Relaxed structures: K2BaMo2O8

One point defect at a time was put into K2BaMo2O8: O vacancy (2-fold site); Ba-on-K antisite. The perfect cell has 26 atoms. Its lattice was held, and the atoms relaxed.

A neutral O vacancy (2-fold site) in K2BaMo2O8 (R-3m), 26-atom cell, relaxed in r2SCAN (VASP):
25
Lattice="6.002 0 0 -3.001 -5.1979 0 3.001 1.7326 -14.2693" pbc="T T T"
Ba 0 -3.465 -14.245
O 3.001 -1.733 -14.034
Mo 6.002 0 -12.523
O 6.002 -1.734 -12.221
O 4.5 0.867 -12.221
O 7.504 0.867 -12.221
K 3.001 -1.733 -11.351
K 0 -3.465 -10.075
O 3.001 -3.509 -9.219
O 1.462 -0.844 -9.219
O 4.54 -0.844 -9.219
Mo 6.002 0 -8.676
O 0 -3.465 -7.379
Ba 3.001 -1.733 -7.15
O 6.002 0 -6.906
Mo 0 -3.465 -5.613
O 1.455 -2.625 -5.043
O 4.547 -2.625 -5.043
O 3.001 0.052 -5.043
K 6.002 0 -4.221
K 3.001 -1.733 -2.952
O -1.458 -4.307 -2.087
O 1.458 -4.307 -2.087
O 0 -1.781 -2.087
Mo 0 -3.465 -1.524

A neutral O vacancy (2-fold site) in K2BaMo2O8 (R-3m), 26-atom cell, relaxed in PBEsol (VASP):
25
Lattice="5.9826 0 0 -2.9913 -5.1811 0 2.9913 1.727 -14.1758" pbc="T T T"
Ba 0 -3.454 -14.164
O 2.991 -1.727 -13.913
Mo 5.983 0 -12.454
O 5.983 -1.732 -12.158
O 4.483 0.866 -12.158
O 7.483 0.866 -12.158
K 2.991 -1.727 -11.265
K 0 -3.454 -10.013
O 2.991 -3.489 -9.148
O 1.465 -0.846 -9.148
O 4.517 -0.846 -9.148
Mo 5.983 0 -8.613
O 0 -3.454 -7.354
Ba 2.991 -1.727 -7.104
O 5.983 0 -6.846
Mo 0 -3.454 -5.591
O 1.457 -2.613 -5.024
O 4.526 -2.613 -5.024
O 2.991 0.045 -5.024
K 5.983 0 -4.193
K 2.991 -1.727 -2.927
O -1.459 -4.296 -2.059
O 1.459 -4.296 -2.059
O 0 -1.77 -2.059
Mo 0 -3.454 -1.494

A neutral Ba-on-K antisite in K2BaMo2O8 (R-3m), 26-atom cell, spin-polarized, relaxed in r2SCAN (VASP):
26
Lattice="6.002 0 0 -3.001 -5.1979 0 3.001 1.7326 -14.2693" pbc="T T T"
O 3.001 -1.733 -13.991
Mo 6.002 0 -12.763
O 6.002 -1.676 -12.192
O 4.551 0.838 -12.192
O 7.453 0.838 -12.192
K 3.001 -1.733 -11.341
K 0 -3.465 -10.053
O 3.001 -3.518 -9.221
O 1.455 -0.84 -9.221
O 4.547 -0.84 -9.221
Mo 6.002 0 -8.655
O 0 -3.465 -7.362
Ba 3.001 -1.733 -7.144
O 6.002 0 -6.886
Mo 0 -3.465 -5.583
O 1.477 -2.613 -4.997
O 4.525 -2.613 -4.997
O 3.001 0.027 -4.997
K 6.002 0 -4.271
Ba 3.001 -1.733 -2.938
O -1.474 -4.316 -2.119
O 1.474 -4.316 -2.119
O 0 -1.763 -2.119
Mo 0 -3.465 -1.505
O 3.001 -1.733 -0.286
Ba 0 0 -0.003

A neutral Ba-on-K antisite in K2BaMo2O8 (R-3m), 26-atom cell, spin-polarized, relaxed in PBEsol (VASP):
26
Lattice="5.9826 0 0 -2.9913 -5.1811 0 2.9913 1.727 -14.1758" pbc="T T T"
Ba 2.991 1.727 -14.174
O 2.991 -1.727 -13.896
Mo 5.983 0 -12.704
O 5.983 -1.679 -12.133
O 4.528 0.84 -12.133
O 7.437 0.84 -12.133
K 2.991 -1.727 -11.265
K 0 -3.454 -9.991
O 2.991 -3.498 -9.142
O 1.458 -0.841 -9.142
O 4.525 -0.841 -9.142
Mo 5.983 0 -8.58
O 0 -3.454 -7.318
Ba 2.991 -1.727 -7.093
O 5.983 0 -6.814
Mo 0 -3.454 -5.544
O 1.478 -2.601 -4.959
O 4.505 -2.601 -4.959
O 2.991 0.021 -4.959
K 5.983 0 -4.237
Ba 2.991 -1.727 -2.928
O -1.472 -4.304 -2.102
O 1.472 -4.304 -2.102
O 0 -1.754 -2.102
Mo 0 -3.454 -1.496
O 2.991 -1.727 -0.321
